Relaxed surfaces of CoVO4 (I41md)

Miller indices refer to the conventional cell with roughly a = 6.3 Å, c = 5.8 Å. A slab's termination, or an adsorbate's site, needn't be the most stable one. Unless it was free, the lattice is the bulk crystal's, which may come from another functional.

A (100) slab (6 Co, 24 O and 6 V atoms, net moment 4 μB), relaxed in r2SCAN+U:
36
Lattice="5.5931 0 0 0 6.2874 0 0 0 23.3768" pbc="T T F"
O 4.214 0.019 7.234
O 1.471 0.024 7.402
V 2.919 0.054 8.28
O 2.905 2.026 8.251
O 5.559 1.994 8.325
Co 1.418 3.178 8.442
O 2.882 4.347 8.352
O 5.541 4.38 8.396
Co 0.013 0.058 8.577
V 4.235 3.186 8.756
O 4.118 0.068 9.754
O 1.359 0.048 9.869
O 1.436 3.108 10.43
O 4.211 3.121 10.456
Co 4.21 0.011 11.702
O 5.579 1.308 11.741
V 0.245 3.147 11.697
Co 2.822 3.147 11.7
O 2.789 5.026 11.656
O 5.588 4.966 11.655
V 1.543 6.281 11.702
O 2.776 1.276 11.752
O 4.216 3.193 12.939
O 1.433 3.169 12.964
O 1.349 6.215 13.535
O 4.118 6.207 13.648
V 4.229 3.146 14.64
Co 0.001 6.256 14.827
O 2.9 1.92 15.016
O 5.536 1.911 14.994
Co 1.411 3.079 14.95
O 2.873 4.25 15.137
O 5.549 4.292 15.08
V 2.906 6.263 15.124
O 1.461 6.267 16.006
O 4.203 6.259 16.168

A (100) slab with H added as an adsorbate (6 Co, 1 H, 24 O and 6 V atoms, net moment 7 μB), relaxed in r2SCAN+U with the first 12 atoms held:
37
Lattice="5.5931 0 0 0 6.2874 0 0 0 23.3768" pbc="T T F"
O 4.21 6.281 5.969
O 1.467 6.281 6.136
O 2.89 4.289 7.025
V 2.913 6.276 7.015
O 5.544 1.938 7.116
O 2.894 1.963 7.068
O 5.556 4.321 7.079
Co 1.418 3.123 7.181
Co 0.009 6.272 7.314
V 4.238 3.142 7.495
O 4.119 6.257 8.491
O 1.356 6.268 8.604
O 1.429 3.168 9.179
O 4.215 3.178 9.203
Co 4.194 0.02 10.398
O 2.772 1.287 10.385
O 5.567 1.324 10.425
V 0.237 3.142 10.438
Co 2.822 3.149 10.446
O 2.793 5.023 10.448
O 5.584 4.988 10.48
V 1.549 6.278 10.474
O 1.421 3.132 11.714
O 4.203 3.131 11.718
O 1.436 0.042 12.272
O 4.062 0.063 12.361
V 4.191 3.133 13.423
Co 0.007 0.033 13.628
Co 1.365 3.199 13.697
O 2.859 4.379 13.828
V 3.003 6.284 13.777
O 2.85 2.008 13.913
O 5.531 2.015 13.891
O 5.483 4.347 13.853
O 1.483 6.26 14.948
O 4.077 0.095 15.003
H 1.504 0.626 15.654

A (100) slab with H added as an adsorbate (6 Co, 1 H, 24 O and 6 V atoms, net moment 7 μB), relaxed in r2SCAN+U with the first 12 atoms held:
37
Lattice="5.5931 0 0 0 6.2874 0 0 0 23.3768" pbc="T T F"
O 4.21 6.281 5.969
O 1.467 6.281 6.136
O 2.89 4.289 7.025
V 2.913 6.276 7.015
O 5.544 1.938 7.116
O 2.894 1.963 7.068
O 5.556 4.321 7.079
Co 1.418 3.123 7.181
Co 0.009 6.272 7.314
V 4.238 3.142 7.495
O 4.119 6.257 8.491
O 1.356 6.268 8.604
O 1.378 3.144 9.222
O 4.212 3.165 9.229
V 1.5 6.158 10.326
Co 4.181 0.009 10.496
O 2.716 1.235 10.468
O 5.563 1.277 10.482
V 0.199 3.012 10.492
Co 2.796 3.102 10.476
O 2.781 4.999 10.498
O 0.047 5.079 10.525
O 1.383 3.13 11.741
O 4.21 3.153 11.707
O 1.411 0.053 12.436
O 4.097 0.067 12.429
V 4.162 3.178 13.456
Co 5.456 0.025 13.632
V 2.565 0.012 13.801
Co 1.337 3.177 13.751
O 2.855 1.965 13.932
O 5.397 1.996 13.945
O 2.835 4.427 13.902
O 5.405 4.367 13.859
O 1.301 0.061 14.907
O 4.086 0.007 15.034
H 4.199 0.861 15.471

A (100) slab with H added as an adsorbate (6 Co, 1 H, 24 O and 6 V atoms, net moment 5 μB), relaxed in r2SCAN+U with the first 12 atoms held:
37
Lattice="5.5931 0 0 0 6.2874 0 0 0 23.3768" pbc="T T F"
O 4.21 6.281 5.969
O 1.467 6.281 6.136
O 2.89 4.289 7.025
V 2.913 6.276 7.015
O 5.544 1.938 7.116
O 2.894 1.963 7.068
O 5.556 4.321 7.079
Co 1.418 3.123 7.181
Co 0.009 6.272 7.314
V 4.238 3.142 7.495
O 4.119 6.257 8.491
O 1.356 6.268 8.604
O 1.433 3.198 9.167
O 4.214 3.211 9.197
Co 4.208 0.045 10.431
O 2.767 1.287 10.379
O 5.561 1.354 10.371
V 0.237 3.127 10.424
Co 2.823 3.149 10.434
O 0.015 5.022 10.493
O 2.803 5.039 10.51
V 1.541 6.261 10.454
O 1.421 3.103 11.695
O 4.216 3.115 11.686
O 1.35 0.147 12.268
O 4.137 0.2 12.416
V 4.152 3.383 13.373
Co 0.032 0.04 13.582
Co 1.474 3.216 13.639
O 2.934 4.537 13.614
O 5.519 4.402 13.748
V 3.003 0.219 13.9
O 5.585 1.965 14.03
O 3.04 2.118 14.061
O 1.519 0.043 14.732
O 4.263 0.001 14.977
H 5.448 1.822 14.979

A (100) slab with H added as an adsorbate (6 Co, 1 H, 24 O and 6 V atoms, net moment 5 μB), relaxed in r2SCAN+U with the first 12 atoms held:
37
Lattice="5.5931 0 0 0 6.2874 0 0 0 23.3768" pbc="T T F"
O 4.21 6.281 5.969
O 1.467 6.281 6.136
O 2.89 4.289 7.025
V 2.913 6.276 7.015
O 5.544 1.938 7.116
O 2.894 1.963 7.068
O 5.556 4.321 7.079
Co 1.418 3.123 7.181
Co 0.009 6.272 7.314
V 4.238 3.142 7.495
O 4.119 6.257 8.491
O 1.356 6.268 8.604
O 1.435 3.186 9.164
O 4.22 3.2 9.197
Co 4.204 0.037 10.433
O 2.769 1.289 10.387
O 5.567 1.341 10.394
V 0.241 3.137 10.425
Co 2.826 3.155 10.429
O 0.005 5.001 10.483
O 2.796 5.04 10.494
V 1.54 6.276 10.459
O 1.443 3.116 11.686
O 4.214 3.111 11.691
O 1.343 0.104 12.277
O 4.086 0.126 12.421
V 4.369 3.247 13.385
Co 5.589 0.082 13.594
Co 1.444 3.164 13.622
O 5.526 4.473 13.658
O 2.975 4.332 13.837
O 5.518 1.972 13.852
V 2.966 6.202 13.884
O 2.988 2 14.171
O 1.486 0.01 14.734
O 4.233 6.264 14.977
H 3.038 1.983 15.137

A (100) slab with H added as an adsorbate (6 Co, 1 H, 24 O and 6 V atoms, net moment 5 μB), relaxed in r2SCAN+U with the first 12 atoms held:
37
Lattice="5.5931 0 0 0 6.2874 0 0 0 23.3768" pbc="T T F"
O 4.21 6.281 5.969
O 1.467 6.281 6.136
O 2.89 4.289 7.025
V 2.913 6.276 7.015
O 5.544 1.938 7.116
O 2.894 1.963 7.068
O 5.556 4.321 7.079
Co 1.418 3.123 7.181
Co 0.009 6.272 7.314
V 4.238 3.142 7.495
O 4.119 6.257 8.491
O 1.356 6.268 8.604
O 1.374 3.185 9.185
O 4.199 3.203 9.203
Co 4.183 0.025 10.383
O 2.725 1.263 10.416
O 5.548 1.305 10.401
Co 2.791 3.132 10.437
V 1.495 6.18 10.428
V 0.191 3.041 10.468
O 2.787 5.024 10.502
O 0.031 5.094 10.506
O 1.381 3.137 11.69
O 4.203 3.149 11.671
O 4.151 0.216 12.326
H 4.014 1.173 12.261
O 1.393 0.104 12.453
V 4.158 3.293 13.451
Co 5.5 0.128 13.686
Co 1.326 3.255 13.679
O 2.858 2.037 13.82
O 5.409 2.036 13.842
O 2.832 4.489 13.792
O 5.395 4.515 13.758
V 2.609 0.116 14.014
O 4.05 0.103 14.891
O 1.289 0.102 15.022

A (100) slab with H added as an adsorbate (6 Co, 1 H, 24 O and 6 V atoms, net moment 7 μB), relaxed in r2SCAN+U with the first 12 atoms held:
37
Lattice="5.5931 0 0 0 6.2874 0 0 0 23.3768" pbc="T T F"
O 4.21 6.281 5.969
O 1.467 6.281 6.136
O 2.89 4.289 7.025
V 2.913 6.276 7.015
O 5.544 1.938 7.116
O 2.894 1.963 7.068
O 5.556 4.321 7.079
Co 1.418 3.123 7.181
Co 0.009 6.272 7.314
V 4.238 3.142 7.495
O 4.119 6.257 8.491
O 1.356 6.268 8.604
O 1.378 3.192 9.227
O 4.21 3.209 9.242
V 1.48 6.192 10.336
Co 4.17 0.034 10.407
O 5.561 1.303 10.435
O 2.71 1.27 10.456
V 0.186 3.045 10.476
Co 2.79 3.146 10.485
O 2.769 5.04 10.533
O 0.037 5.121 10.541
O 1.361 3.156 11.733
O 4.203 3.16 11.738
O 4.136 0.216 12.327
H 3.967 1.167 12.276
O 1.412 0.135 12.628
V 4.152 3.301 13.505
Co 1.339 3.261 13.745
Co 5.538 0.132 13.761
O 2.854 2.05 13.909
O 2.838 4.485 13.891
O 5.434 4.477 13.871
O 5.419 2.107 13.978
V 2.606 0.128 14.114
O 4.121 0.118 14.933
O 1.393 0.108 15.208

A (100) slab with H added as an adsorbate (6 Co, 1 H, 24 O and 6 V atoms, net moment 3 μB), relaxed in r2SCAN+U with the first 12 atoms held:
37
Lattice="5.5931 0 0 0 6.2874 0 0 0 23.3768" pbc="T T F"
O 4.21 6.281 5.969
O 1.467 6.281 6.136
O 2.89 4.289 7.025
V 2.913 6.276 7.015
O 5.544 1.938 7.116
O 2.894 1.963 7.068
O 5.556 4.321 7.079
Co 1.418 3.123 7.181
Co 0.009 6.272 7.314
V 4.238 3.142 7.495
O 4.119 6.257 8.491
O 1.356 6.268 8.604
O 1.388 3.152 9.185
O 4.209 3.171 9.196
Co 4.177 0.017 10.41
O 2.727 1.242 10.423
O 5.553 1.286 10.438
Co 2.803 3.103 10.433
V 1.497 6.159 10.419
V 0.216 3.028 10.485
O 2.792 5 10.469
O 0.03 5.067 10.49
O 1.402 3.121 11.703
O 4.217 3.14 11.666
O 1.418 0.043 12.393
O 4.125 0.049 12.367
V 4.24 3.119 13.414
Co 5.577 0.035 13.61
Co 1.367 3.23 13.696
V 2.963 6.239 13.71
O 2.866 2.043 13.844
O 5.519 1.968 13.797
O 2.849 4.408 13.807
O 5.462 4.417 13.754
O 1.368 0.02 14.89
O 4.126 0.086 14.901
H 1.296 0.808 15.442

A (100) slab with H added as an adsorbate (6 Co, 1 H, 24 O and 6 V atoms, net moment 5 μB), relaxed in r2SCAN+U with the first 12 atoms held:
37
Lattice="5.5931 0 0 0 6.2874 0 0 0 23.3768" pbc="T T F"
O 4.21 6.281 5.969
O 1.467 6.281 6.136
O 2.89 4.289 7.025
V 2.913 6.276 7.015
O 5.544 1.938 7.116
O 2.894 1.963 7.068
O 5.556 4.321 7.079
Co 1.418 3.123 7.181
Co 0.009 6.272 7.314
V 4.238 3.142 7.495
O 4.119 6.257 8.491
O 1.356 6.268 8.604
O 1.399 3.156 9.177
O 4.213 3.178 9.2
Co 4.182 0.018 10.406
O 2.734 1.244 10.415
O 5.546 1.305 10.415
Co 2.811 3.104 10.433
V 0.212 3.038 10.452
O 2.8 5.001 10.475
O 0.026 5.052 10.482
V 1.508 6.165 10.455
O 1.412 3.111 11.683
O 4.218 3.135 11.676
O 1.394 0.041 12.355
O 4.126 0.08 12.38
V 4.261 3.12 13.42
Co 5.578 0.047 13.612
Co 1.408 3.271 13.636
O 5.538 1.951 13.801
O 5.437 4.427 13.781
O 2.906 4.468 13.835
V 3.014 6.262 13.764
O 2.93 2.053 13.928
O 1.389 0.042 14.877
O 4.181 0.104 14.942
H 1.302 0.836 15.417

A (100) slab with H added as an adsorbate (6 Co, 1 H, 24 O and 6 V atoms, net moment 3 μB), relaxed in r2SCAN+U with the first 12 atoms held:
37
Lattice="5.5931 0 0 0 6.2874 0 0 0 23.3768" pbc="T T F"
O 4.21 6.281 5.969
O 1.467 6.281 6.136
O 2.89 4.289 7.025
V 2.913 6.276 7.015
O 5.544 1.938 7.116
O 2.894 1.963 7.068
O 5.556 4.321 7.079
Co 1.418 3.123 7.181
Co 0.009 6.272 7.314
V 4.238 3.142 7.495
O 4.119 6.257 8.491
O 1.356 6.268 8.604
O 1.37 3.142 9.211
O 4.209 3.158 9.197
V 1.5 6.159 10.339
Co 2.798 3.104 10.45
Co 4.184 0.012 10.521
O 2.72 1.237 10.457
O 5.574 1.272 10.506
V 0.217 3.018 10.539
O 2.782 5.001 10.489
O 0.052 5.079 10.528
O 1.412 3.124 11.744
O 4.217 3.16 11.669
O 1.427 0.049 12.442
O 4.103 0.035 12.433
V 4.216 3.239 13.434
Co 5.536 0.044 13.651
O 5.51 4.389 13.722
V 2.626 0.111 13.756
Co 1.389 3.154 13.771
O 2.876 4.352 13.849
O 2.869 1.96 13.903
O 5.476 1.974 13.859
O 1.413 0.019 14.909
O 4.197 6.241 14.97
H 4.303 0.724 15.54

A (100) slab with H added as an adsorbate (6 Co, 1 H, 24 O and 6 V atoms, net moment 5 μB), relaxed in r2SCAN+U with the first 12 atoms held:
37
Lattice="5.5931 0 0 0 6.2874 0 0 0 23.3768" pbc="T T F"
O 4.21 6.281 5.969
O 1.467 6.281 6.136
O 2.89 4.289 7.025
V 2.913 6.276 7.015
O 5.544 1.938 7.116
O 2.894 1.963 7.068
O 5.556 4.321 7.079
Co 1.418 3.123 7.181
Co 0.009 6.272 7.314
V 4.238 3.142 7.495
O 4.119 6.257 8.491
O 1.356 6.268 8.604
O 1.373 3.145 9.203
O 4.213 3.164 9.202
O 2.717 1.234 10.449
Co 2.8 3.096 10.448
V 1.508 6.143 10.358
Co 4.18 0.013 10.507
O 5.563 1.284 10.485
V 0.21 3.005 10.51
O 2.791 4.992 10.481
O 0.05 5.084 10.522
O 1.415 3.128 11.726
O 4.219 3.154 11.665
O 1.42 0.03 12.432
O 4.091 0.051 12.411
V 4.237 3.147 13.429
Co 5.519 0.02 13.644
Co 1.408 3.184 13.736
O 5.484 1.941 13.811
O 5.453 4.403 13.785
V 2.663 6.26 13.766
O 2.946 1.993 13.939
O 2.906 4.426 13.902
O 1.403 0.076 14.875
O 4.206 0.016 14.999
H 4.311 0.853 15.464

A (100) slab with H added as an adsorbate (6 Co, 1 H, 24 O and 6 V atoms, net moment 7 μB), relaxed in r2SCAN+U with the first 12 atoms held:
37
Lattice="5.5931 0 0 0 6.2874 0 0 0 23.3768" pbc="T T F"
O 4.21 6.281 5.969
O 1.467 6.281 6.136
O 2.89 4.289 7.025
V 2.913 6.276 7.015
O 5.544 1.938 7.116
O 2.894 1.963 7.068
O 5.556 4.321 7.079
Co 1.418 3.123 7.181
Co 0.009 6.272 7.314
V 4.238 3.142 7.495
O 4.119 6.257 8.491
O 1.356 6.268 8.604
O 1.303 3.153 9.189
O 4.263 3.174 9.183
V 1.44 6.2 10.313
O 5.565 1.281 10.528
V 0.227 3.065 10.509
Co 2.786 3.097 10.516
Co 4.163 0 10.573
O 2.704 1.178 10.55
O 0.01 5.042 10.58
O 2.734 5.057 10.567
O 1.283 3.136 11.851
O 4.252 3.137 11.858
O 1.377 0.047 12.546
O 4.095 0.037 12.563
V 4.185 3.183 13.518
V 2.563 0.024 13.808
Co 5.512 0.033 13.783
Co 1.34 3.167 13.825
O 2.796 4.36 13.914
O 2.806 1.991 13.994
O 5.472 1.974 14.027
O 5.478 4.368 13.955
O 1.417 0.03 15.04
O 4.153 6.265 15.07
H 4.236 0.735 15.659

A (100) slab with H added as an adsorbate (6 Co, 1 H, 24 O and 6 V atoms, net moment 7 μB), relaxed in r2SCAN+U with the first 12 atoms held:
37
Lattice="5.5931 0 0 0 6.2874 0 0 0 23.3768" pbc="T T F"
O 4.21 6.281 5.969
O 1.467 6.281 6.136
O 2.89 4.289 7.025
V 2.913 6.276 7.015
O 5.544 1.938 7.116
O 2.894 1.963 7.068
O 5.556 4.321 7.079
Co 1.418 3.123 7.181
Co 0.009 6.272 7.314
V 4.238 3.142 7.495
O 4.119 6.257 8.491
O 1.356 6.268 8.604
O 1.305 3.161 9.179
O 4.262 3.177 9.178
V 1.435 6.206 10.337
Co 4.162 0.007 10.461
O 2.707 1.185 10.521
O 5.566 1.283 10.498
V 0.225 3.073 10.499
Co 2.791 3.105 10.512
O 2.739 5.064 10.549
O 0.002 5.044 10.557
O 1.283 3.142 11.831
O 4.261 3.126 11.85
O 4.123 0.064 12.475
O 1.402 0.044 12.634
V 4.209 3.174 13.523
V 2.912 0.041 13.732
Co 5.552 0.045 13.807
Co 1.362 3.19 13.789
O 2.834 4.361 13.899
O 5.484 4.384 13.932
O 2.818 2.01 13.985
O 5.509 1.984 14.033
O 4.043 0.037 15.02
O 1.338 6.243 15.066
H 1.264 0.625 15.753

A (100) slab (6 Co, 24 O and 6 V atoms, net moment 4 μB), relaxed in r2SCAN+U with the first 12 atoms held:
36
Lattice="5.5931 0 0 0 6.2874 0 0 0 23.3768" pbc="T T F"
O 4.21 6.281 5.969
O 1.467 6.281 6.136
O 2.89 4.289 7.025
V 2.913 6.276 7.015
O 5.544 1.938 7.116
O 2.894 1.963 7.068
O 5.556 4.321 7.079
Co 1.418 3.123 7.181
Co 0.009 6.272 7.314
V 4.238 3.142 7.495
O 4.119 6.257 8.491
O 1.356 6.268 8.604
O 1.438 3.149 9.17
O 4.215 3.156 9.195
O 2.787 1.265 10.424
O 5.582 1.316 10.426
V 0.25 3.138 10.437
Co 2.826 3.141 10.438
O 2.786 5.014 10.45
O 5.588 4.969 10.448
V 1.549 6.282 10.436
Co 4.214 6.283 10.438
O 1.437 3.133 11.706
O 4.215 3.137 11.682
O 1.353 0.015 12.266
O 4.119 0.004 12.385
V 4.239 3.151 13.382
Co 0.01 0.004 13.56
Co 1.418 3.147 13.696
O 2.892 1.985 13.833
O 5.548 1.959 13.782
O 2.892 4.311 13.824
O 5.554 4.342 13.779
V 2.916 0.01 13.862
O 1.467 0 14.736
O 4.211 0.006 14.907
